Relaxed surfaces of BaRa2TiO5 (I4/mcm)

Miller indices refer to the conventional cell with roughly a = 7.6 Å, c = 11.8 Å. A slab's termination, or an adsorbate's site, needn't be the most stable one. Unless it was free, the lattice is the bulk crystal's, which may come from another functional.

A (101) slab (8 Ba, 40 O, 16 Ra and 8 Ti atoms), relaxed in r2SCAN with the first 30 atoms held:
72
Lattice="8.0179 0 0 -1.0525 13.2239 0 0 0 28.6248" pbc="T T F"
Ra 6.277 2.441 12.282
Ra 1.741 9.053 12.282
O 4.826 4.742 12.423
O 0.291 11.354 12.423
Ba 2.268 3.029 12.724
Ti 4.009 6.335 12.724
Ba 5.75 9.641 12.724
Ti -0.526 12.947 12.724
O 2.233 6.108 13.026
O 5.716 12.72 13.026
Ra 7.533 6.002 13.166
Ra 2.998 12.614 13.166
O 1.344 0.454 14.171
O 4.826 7.066 14.171
O 4.535 1.834 14.312
O 0 8.446 14.312
O 7.727 3.214 14.454
O 3.192 9.826 14.454
Ra 5.02 4.278 15.459
Ra 0.484 10.89 15.459
O 2.302 4.173 15.599
O 5.784 10.785 15.599
Ba 6.803 0.64 15.901
Ti 0.526 3.946 15.901
Ba 2.268 7.252 15.901
Ti 4.009 10.558 15.901
O -0.291 5.539 16.202
O 3.192 12.15 16.202
Ra 2.794 1.227 16.342
Ra 6.277 7.839 16.342
O -0.969 13.02 8.479
O 6.362 7.43 8.613
O 3.261 0.765 8.682
Ra 0.534 2.168 8.826
Ra 4.025 9.027 9.132
O 1.185 8.79 9.248
O 5.755 2.452 9.416
Ba 0.812 11.875 9.507
Ti -0.618 8.537 9.606
Ti 3.967 2.08 9.658
O 2.984 3.647 9.686
Ba 5.713 5.222 9.831
O 6.475 10.075 9.901
Ra 5.055 12.636 9.878
Ra 1.669 5.918 9.974
O -0.104 4.448 10.899
O 3.627 10.664 11.063
O 4.071 7.272 11.152
O -0.546 7.7 11.219
O 0.642 0.892 11.335
O 3.938 1.411 11.356
O 0.597 8.869 17.269
O 3.893 9.389 17.29
O 5.082 2.581 17.406
O 0.464 3.009 17.473
O -0.144 12.841 17.562
O 4.639 5.833 17.726
O 6.079 0.205 18.724
Ra 2.867 4.363 18.651
Ra 6.446 10.869 18.747
Ba 6.84 5.059 18.794
O 1.551 6.634 18.938
Ti 5.153 1.744 19.019
Ti 0.568 8.201 18.967
Ba 2.671 11.63 19.118
O 6.799 7.829 19.208
O 3.351 1.491 19.377
Ra 0.511 1.254 19.492
Ra 4.002 8.113 19.798
O 1.275 9.516 19.943
O 6.191 2.85 20.011
O 4.452 10.485 20.146

A (112) slab (6 Ba, 30 O, 12 Ra and 6 Ti atoms), relaxed in r2SCAN with the first 24 atoms held:
54
Lattice="8.0179 0 0 0 10.5685 0 0 0 27.8427" pbc="T T F"
O 7.351 7.926 11.757
Ba 5.75 0 11.934
Ba 5.75 5.284 11.934
Ra 1.741 6.019 11.934
Ra 1.741 9.833 11.934
O 4.15 7.926 12.112
O 3.192 1.188 13.205
O 3.192 4.096 13.205
Ra 0.484 2.642 13.369
O 5.784 2.642 13.544
O 0 0 13.921
Ti 4.009 2.642 13.921
O 0 5.284 13.921
Ti 4.009 7.926 13.921
O 2.233 7.926 14.299
Ra 7.533 7.926 14.474
O 4.826 6.472 14.638
O 4.826 9.38 14.638
O 3.868 2.642 15.731
Ba 2.268 0 15.908
Ra 6.277 0.735 15.908
Ra 6.277 4.549 15.908
Ba 2.268 5.284 15.908
O 0.667 2.642 16.086
Ra 5.452 0.715 8.152
O 7.817 2.703 8.334
Ba 0.664 5.22 8.468
Ra 3.891 7.778 9.36
O 6.415 9.386 9.384
O 6.431 6.472 9.456
O 1.096 7.694 9.491
O 2.862 5.122 9.654
O 3.679 0.016 9.782
Ti 7.361 7.935 9.953
Ti 7.422 2.596 10.069
O 5.628 2.299 10.266
Ra 2.956 2.55 10.413
O 7.99 4.156 10.834
O 0.297 1.284 10.944
O 7.721 9.284 16.899
O 0.028 6.413 17.009
Ra 5.062 8.019 17.43
O 2.39 8.269 17.577
Ti 0.595 7.972 17.774
Ti 0.657 2.634 17.889
O 4.339 10.552 18.061
O 5.156 5.446 18.188
O 6.922 2.875 18.351
O 1.587 4.097 18.387
O 1.603 1.183 18.458
Ra 4.127 2.791 18.482
Ba 7.353 5.348 19.375
O 0.201 7.865 19.509
Ra 2.566 9.854 19.69

A (111) slab (10 Ba, 50 O, 20 Ra and 10 Ti atoms), relaxed in r2SCAN with the first 32 atoms held:
90
Lattice="10.5685 0 0 -5.2843 13.1672 0 0 0 28.0201" pbc="T T F"
O -2.642 8.803 11.904
O 2.642 2.113 12.148
Ra 2.642 10.751 12.263
O -1.188 6.229 12.364
O 6.472 6.229 12.364
Ba 0 0.641 12.8
Ba 5.284 0.641 12.8
Ti -2.642 7.225 12.8
Ti 2.642 7.225 12.8
O 1.188 8.22 13.236
O 4.096 8.22 13.236
Ra 7.926 3.698 13.337
O -2.642 12.336 13.452
O 2.642 5.646 13.696
O 0 3.403 14.01
O 5.284 3.403 14.01
Ra -0.735 9.986 14.01
Ra 6.019 9.986 14.01
O 7.926 1.159 14.324
O -2.642 7.636 14.568
Ra 2.642 3.108 14.683
O 1.188 11.752 14.784
O 4.096 11.752 14.784
Ba 0 6.164 15.22
Ba 5.284 6.164 15.22
Ti -2.642 12.748 15.22
Ti 2.642 12.748 15.22
O 1.188 0.576 15.656
O 4.096 0.576 15.656
Ra 2.642 9.221 15.757
O 7.926 4.692 15.872
O -2.642 11.169 16.116
Ti -2.733 9.221 8.096
Ba 5.192 2.55 8.529
O -4.049 10.295 8.486
Ra 2.588 5.697 8.586
O 7.526 1.277 8.684
O -1.201 9.876 8.672
O 7.461 7.719 8.87
O 5.284 4.903 9.026
Ra 0.725 11.838 9.215
Ra 4.538 12.053 9.215
O 0.117 6.008 9.342
O 2.624 3.225 9.479
Ra 8.039 5.256 9.558
O 2.668 10.231 9.691
O 3.97 0.641 9.958
O 1.05 0.572 10.345
Ti 2.515 1.632 10.406
Ti 7.893 1.673 10.41
Ba 0.034 8.167 10.536
Ba 5.241 8.457 10.574
O 9.132 2.949 10.821
Ra -2.623 11.405 10.873
O 6.337 2.414 11.016
O 2.744 6.833 11.011
O 8.25 0.104 11.254
O 5.317 10.842 11.516
Ra 0.673 4.377 11.56
O 0.055 11.284 11.626
Ra 4.564 4.439 11.67
Ra 6.005 2.366 16.35
O 5.229 8.689 16.394
Ra -0.673 2.428 16.46
O -0.033 9.13 16.504
O 2.318 6.701 16.766
O 4.231 4.391 17.004
O 2.54 13.14 17.009
Ra -2.661 8.568 17.147
O 1.437 3.856 17.199
Ba 0.043 11.515 17.447
Ba 5.25 11.806 17.484
Ti 2.676 5.132 17.61
Ti 8.053 5.173 17.614
O -1.05 6.233 17.675
O 6.598 6.164 18.062
O 2.616 9.741 18.329
Ra 2.529 1.549 18.462
O 7.944 3.58 18.541
O -0.117 0.797 18.679
Ra 0.747 7.919 18.806
Ra 4.56 8.134 18.805
O 5.284 1.902 18.994
O -2.176 12.253 19.151
O 3.042 5.528 19.336
O 6.485 10.096 19.348
Ra 7.98 1.108 19.434
Ba 5.376 4.255 19.491
O -1.235 9.677 19.534
Ti -2.551 10.751 19.924

A (105) slab (10 Ba, 50 O, 20 Ra and 10 Ti atoms), relaxed in r2SCAN with the first 37 atoms held:
90
Lattice="7.4731 0 0 -3.7365 19.6318 0 0 0 28.9494" pbc="T T F"
O 0 1.852 12.179
O -1.028 14.758 12.324
Ra 2.388 0.569 12.593
O 1.028 6.979 12.551
Ba 0 9.89 12.753
Ti 3.737 9.89 12.753
Ra 2.388 19.211 12.913
O 1.028 12.801 12.955
O 6.445 5.022 13.183
O 0 17.928 13.327
O 4.765 11.202 13.471
O 2.708 3.423 13.699
Ra -2.388 16.645 13.741
Ti 0 6.334 13.901
Ba 3.737 6.334 13.901
O 2.708 9.245 14.103
Ra 1.348 15.655 14.061
O 4.765 1.466 14.33
O 3.737 14.372 14.475
O -1.028 7.646 14.619
O -2.708 19.499 14.846
Ra -1.348 13.089 14.889
Ba 0 2.778 15.049
Ti 3.737 2.778 15.049
Ra 2.388 12.1 15.208
O 1.028 5.69 15.251
O 2.708 17.542 15.478
O 0 10.816 15.622
O 4.765 4.091 15.767
Ra 5.085 9.533 16.037
O -1.028 15.943 15.994
Ba 0 18.854 16.196
Ti 3.737 18.854 16.196
O 2.708 2.134 16.399
Ra 1.348 8.544 16.356
O 1.028 13.986 16.626
O 3.737 7.26 16.77
O -0.698 19.419 8.588
O 5.524 1.975 9.041
Ba 0.252 0.429 9.256
Ra 1.336 11.542 9.327
Ti 3.944 1.082 9.409
O 2.599 17.856 9.383
Ra 5.268 10.3 9.699
O -2.92 15.428 9.921
O -0.12 9.016 9.951
O 2.682 2.231 10.141
O 1.259 13.8 10.338
Ba 0.019 17.398 10.277
Ra 2.272 7.734 10.446
Ti 3.724 16.919 10.438
Ra 6.038 6.596 10.817
O -0.782 11.93 10.842
O 4.477 0.275 10.969
O -2.582 18.235 11.057
O 3.742 5.777 11.216
O 2.756 10.404 11.231
Ra 1.458 3.96 11.475
Ti 0.027 13.462 11.619
Ra 5.179 2.968 11.675
Ba 3.73 13.86 11.786
O 4.823 8.66 11.881
O 2.816 16.372 11.947
O 6.395 0.53 16.917
O 4.603 12.321 16.951
Ti -0.053 15.278 17.35
Ra 6.023 6.094 17.37
O 0.069 3.464 17.61
Ra 2.242 5.063 17.557
O -2.626 18.487 17.601
O 2.691 10.304 17.737
Ba 3.58 14.916 17.757
O -0.727 8.839 17.927
O 0.768 16.783 18.043
Ra 5.199 2.454 18.152
Ti 3.745 11.647 18.446
Ra 1.469 1.271 18.574
O -1.205 14.723 18.615
O 1.064 6.915 18.801
Ba 0.115 11.487 18.762
O 3.824 0.441 18.92
O 2.597 12.862 19.054
Ra 2.212 18.34 19.345
Ti -0.195 8.088 19.509
O 4.879 10.769 19.526
Ba 3.484 8.598 19.72
O 3.755 16.526 19.782
O 5.719 7.159 19.905
Ra -1.41 16.893 19.957
O 0.735 9.372 20.319
